Relaxed surfaces of NiGe2O6 (P42/mnm)

Miller indices refer to the conventional cell with roughly a = 4.4 Å, c = 8.6 Å. A slab's termination, or an adsorbate's site, needn't be the most stable one. Unless it was free, the lattice is the bulk crystal's, which may come from another functional.

A (110) slab (16 Ge, 8 Ni and 48 O atoms), relaxed in r2SCAN:
72
Lattice="6.1682 0 0 0 8.6076 0 0 0 25.6453" pbc="T T F"
O 0 2.91 6.938
O 0 5.698 6.938
O 0 0 6.982
O 1.931 1.463 8.029
O 4.237 1.463 8.029
O 1.918 4.304 8.021
O 4.25 4.304 8.021
O 1.931 7.145 8.029
O 4.237 7.145 8.029
Ge 0 1.449 8.054
Ni 0 4.304 8.106
Ge 0 7.158 8.054
Ni 3.084 0 8.222
Ge 3.084 2.862 8.334
Ge 3.084 5.746 8.334
O 0 2.855 9.334
O 0 5.753 9.334
O 0 0 9.363
O 3.084 0 10.072
O 3.084 2.874 10.128
O 3.084 5.733 10.128
Ni 0 0 11.216
Ge 0 2.859 11.201
Ge 0 5.749 11.201
O 1.192 1.43 11.256
Ge 3.084 1.426 11.33
O 4.976 1.43 11.256
O 1.206 4.304 11.258
Ni 3.084 4.304 11.327
O 4.962 4.304 11.258
O 1.192 7.178 11.256
Ge 3.084 7.182 11.33
O 4.976 7.178 11.256
O 3.084 0 12.492
O 3.084 2.87 12.501
O 3.084 5.737 12.501
O 0 2.87 13.145
O 0 5.737 13.145
O 0 0 13.154
Ge 0 1.426 14.315
Ni 0 4.304 14.318
Ge 0 7.182 14.315
Ni 3.084 0 14.429
O 1.892 1.43 14.39
O 4.276 1.43 14.39
Ge 3.084 2.859 14.444
O 1.878 4.304 14.387
O 4.29 4.304 14.387
Ge 3.084 5.749 14.444
O 1.892 7.178 14.39
O 4.276 7.178 14.39
O 0 2.874 15.518
O 0 5.733 15.518
O 0 0 15.573
O 3.084 0 16.283
O 3.084 2.855 16.311
O 3.084 5.753 16.311
Ge 0 2.862 17.311
Ge 0 5.746 17.311
Ni 0 0 17.423
Ni 3.084 4.304 17.54
Ge 3.084 1.449 17.591
O 1.153 1.463 17.616
O 5.016 1.463 17.616
O 1.166 4.304 17.625
O 5.002 4.304 17.625
O 1.153 7.145 17.616
O 5.016 7.145 17.616
Ge 3.084 7.158 17.591
O 3.084 0 18.663
O 3.084 2.91 18.707
O 3.084 5.698 18.707

A (210) slab (24 Ge, 12 Ni and 72 O atoms), relaxed in r2SCAN with the first 48 atoms held:
108
Lattice="8.6076 0 0 0 9.7528 0 0 0 26.2342" pbc="T T F"
O 1.433 2.776 10.898
O 4.304 2.756 10.891
O 7.175 2.776 10.898
O 0 7.208 11.103
O 2.871 7.202 11.123
O 5.736 7.202 11.123
Ni 0 3.901 11.273
Ge 2.867 3.901 11.273
Ge 5.741 3.901 11.273
O 0 0.594 11.442
O 2.871 0.6 11.423
O 5.736 0.6 11.423
O 1.433 5.026 11.648
O 7.175 5.026 11.648
O 4.304 5.046 11.654
Ge 1.437 6.827 12.248
Ni 4.304 6.827 12.248
Ge 7.171 6.827 12.248
O 1.433 8.628 12.848
O 4.304 8.608 12.842
O 7.175 8.628 12.848
O 0 3.307 13.054
O 2.871 3.301 13.073
O 5.736 3.301 13.073
Ni 0 0 13.223
Ge 2.867 0 13.223
Ge 5.741 0 13.223
O 0 6.445 13.393
O 2.871 6.452 13.373
O 5.736 6.452 13.373
O 1.433 1.125 13.598
O 4.304 1.145 13.605
O 7.175 1.125 13.598
Ge 1.437 2.926 14.198
Ni 4.304 2.926 14.198
Ge 7.171 2.926 14.198
O 1.433 4.726 14.799
O 4.304 4.707 14.792
O 7.175 4.726 14.799
O 0 9.159 15.004
O 2.871 9.153 15.024
O 5.736 9.153 15.024
Ni 0 5.852 15.174
Ge 2.867 5.852 15.174
Ge 5.741 5.852 15.174
O 0 2.544 15.343
O 2.871 2.551 15.324
O 5.736 2.551 15.324
O 4.304 1.032 6.743
O 1.414 0.886 6.896
O 7.193 0.886 6.896
O 0 5.268 7.237
O 2.914 5.309 7.209
O 5.694 5.309 7.209
Ni 0 1.92 7.412
Ge 2.858 1.895 7.429
Ge 5.749 1.895 7.429
O 1.469 3.113 7.595
O 7.139 3.113 7.595
O 4.304 3.181 7.633
Ge 1.45 4.887 8.249
Ge 7.158 4.887 8.249
Ni 4.304 4.9 8.305
O 1.453 6.8 8.779
O 4.304 6.822 8.778
O 7.155 6.8 8.779
O 0 1.401 9.15
O 2.878 1.377 9.182
O 5.73 1.377 9.182
Ni 0 7.821 9.334
Ge 2.86 7.784 9.429
Ge 5.747 7.784 9.429
O 0 4.515 9.499
O 2.857 4.539 9.481
O 5.751 4.539 9.481
O 1.461 8.985 9.576
O 4.304 9.005 9.561
O 7.147 8.985 9.576
Ge 1.436 0.992 10.317
Ni 4.304 0.994 10.301
Ge 7.172 0.992 10.317
O 1.436 6.961 15.519
O 4.304 6.989 15.544
O 7.172 6.961 15.519
Ge 1.446 8.711 16.21
Ni 4.304 8.734 16.175
Ge 7.162 8.711 16.21
O 1.46 0.784 16.932
O 7.148 0.784 16.932
O 0 5.281 16.945
O 4.304 0.793 16.956
Ge 2.856 1.956 17.013
Ge 5.751 1.956 17.013
O 2.845 5.24 16.965
O 5.763 5.24 16.965
Ni 0 1.917 17.138
O 0 8.383 17.252
O 2.905 8.365 17.283
O 5.702 8.365 17.283
O 1.467 2.962 17.722
O 4.304 2.996 17.705
O 7.141 2.962 17.722
Ge 1.454 4.77 18.136
Ni 4.304 4.812 18.096
Ge 7.153 4.77 18.136
O 0 4.834 19.223
O 2.898 4.732 19.25
O 5.709 4.732 19.25

A (100) slab (12 Ge, 6 Ni and 36 O atoms), relaxed in r2SCAN:
54
Lattice="4.3616 0 0 0 8.6076 0 0 0 26.5902" pbc="T T F"
O 1.623 0 6.861
O 1.438 2.899 6.94
O 1.438 5.708 6.94
Ge 2.066 1.452 7.864
Ni 2.126 4.304 7.869
Ge 2.066 7.156 7.864
O 3.15 0 8.598
O 3.121 2.84 8.565
O 3.121 5.768 8.565
O 0.857 1.419 9.218
O 0.898 4.304 9.197
O 0.857 7.188 9.218
Ni 4.33 0 10.016
Ge 4.314 2.854 10.007
Ge 4.314 5.754 10.007
O 3.464 1.423 10.83
O 3.441 4.304 10.798
O 3.464 7.184 10.83
O 1.289 0 11.404
O 1.281 2.867 11.372
O 1.281 5.74 11.372
Ge 2.148 1.433 12.208
Ni 2.142 4.304 12.19
Ge 2.148 7.175 12.208
O 3.007 2.87 13.007
O 3.007 5.738 13.007
O 3.032 0 13.059
O 0.851 4.304 13.531
O 0.827 1.434 13.583
O 0.827 7.174 13.583
Ni 4.323 0 14.4
Ge 4.329 2.871 14.382
Ge 4.329 5.736 14.382
O 3.462 1.437 15.218
O 3.469 4.304 15.186
O 3.462 7.171 15.218
O 1.26 0 15.792
O 1.283 2.881 15.761
O 1.283 5.727 15.761
Ge 2.133 1.45 16.583
Ni 2.15 4.304 16.574
Ge 2.133 7.158 16.583
O 3.079 0 17.393
O 3.038 2.885 17.372
O 3.038 5.723 17.372
O 0.94 1.464 18.025
O 0.969 4.304 17.992
O 0.94 7.143 18.025
Ni 4.307 0 18.721
Ge 4.247 2.852 18.726
Ge 4.247 5.756 18.726
O 3.619 1.404 19.65
O 3.804 4.304 19.729
O 3.619 7.203 19.65

A (211) slab (24 Ge, 12 Ni and 72 O atoms), relaxed in r2SCAN:
108
Lattice="9.6496 0 0 3.9428 8.9202 0 0 0 26.3195" pbc="T T F"
O 5.658 7.225 6.933
O 8.018 1.878 7.511
O 6.324 4.814 7.526
O 8.449 6.242 7.513
Ge 7.261 3.436 8.012
Ge 4.376 7.742 8.047
O 0.973 0.56 8.173
O 11.098 5.208 8.251
Ni 6.822 6.446 8.271
Ni 9.623 2.163 8.428
O 8.952 3.838 8.387
O 12.319 7.898 8.411
O 7.464 8.375 8.801
O 1.73 2.619 8.916
O 3.969 4.021 8.9
Ge 9.465 5.58 8.905
Ge 2.527 0.993 9.156
O 5.236 6.808 9.272
O 6.473 2.908 9.525
O 9.985 7.271 9.48
O 4.265 1.552 9.56
Ge 2.312 4.373 9.58
O 7.742 5.746 9.746
Ge 9.01 8.779 9.8
O 9.047 1.754 10.117
O 6.787 0.421 10.165
Ni 11.686 7.685 10.184
Ni 4.785 3.229 10.295
O 2.89 6.052 10.296
O 10.274 4.666 10.451
O 1.948 0.611 10.811
O 5.418 4.858 10.95
O 3.676 8.18 10.906
Ge 7.35 2.056 10.957
Ge 4.547 6.511 10.963
O 3.138 3.483 11.058
O 7.998 3.754 11.519
Ge 7.131 5.395 11.509
O 8.445 8.414 11.462
Ge 9.918 0.942 11.608
O 6.223 7.037 11.635
O 5.703 2.326 11.717
O 11.017 7.335 12.017
O 10.545 2.637 12.142
Ni 9.675 4.279 12.153
O 8.772 5.901 12.218
Ni 6.781 8.713 12.242
O 8.254 1.222 12.337
O 3.931 6.166 12.701
O 3.437 1.481 12.816
Ge 2.555 3.142 12.837
O 11.323 4.781 12.843
Ge 9.38 7.572 12.889
O 1.168 0.105 12.996
O 6.51 5.032 13.324
Ge 11.891 6.485 13.431
O 6.005 0.355 13.476
Ge 5.123 1.995 13.482
O 4.241 3.656 13.504
O 7.69 7.891 13.618
O 9.074 3.915 13.983
Ni 4.84 5.344 14.078
O 12.498 8.156 14.102
Ni 7.653 0.858 14.167
O 6.783 2.499 14.178
O 10.253 6.722 14.303
O 1.975 2.811 14.603
Ge 7.41 4.195 14.711
O 5.398 7.019 14.685
O 9.33 1.383 14.8
Ge 4.49 8.662 14.811
O 3.176 5.643 14.857
O 4.54 1.653 15.261
O 2.26 0.279 15.37
Ge 9.978 3.081 15.363
O 7.945 5.877 15.414
Ge 7.074 7.546 15.357
O 5.73 4.526 15.509
O 7.054 0.47 15.868
Ni 2.893 1.907 16.025
O 8.731 8.005 16.023
Ni 9.585 6.372 16.135
O 8.281 3.383 16.202
O 10.541 4.715 16.154
Ge 2.611 5.278 16.519
O 3.879 8.311 16.574
Ge 5.366 0.763 16.739
O 1.205 2.228 16.795
O 3.413 3.585 16.759
O 11.286 6.785 16.84
O 6.385 7.249 17.047
Ge 5.151 4.143 17.164
O 3.709 1.115 17.42
O 5.948 2.518 17.403
Ge 11.806 8.477 17.414
O 4.157 5.681 17.519
O 8.376 1.298 17.932
Ni 7.705 2.974 17.892
O 8.952 6.159 17.908
Ni 4.799 7.61 18.048
O 6.705 4.577 18.147
O 10.172 8.849 18.068
Ge 10.067 1.701 18.307
Ge 7.245 6.315 18.272
O 1.354 0.322 18.793
O 9.309 3.259 18.809
O 12.822 7.814 18.806
O 5.963 6.832 19.387
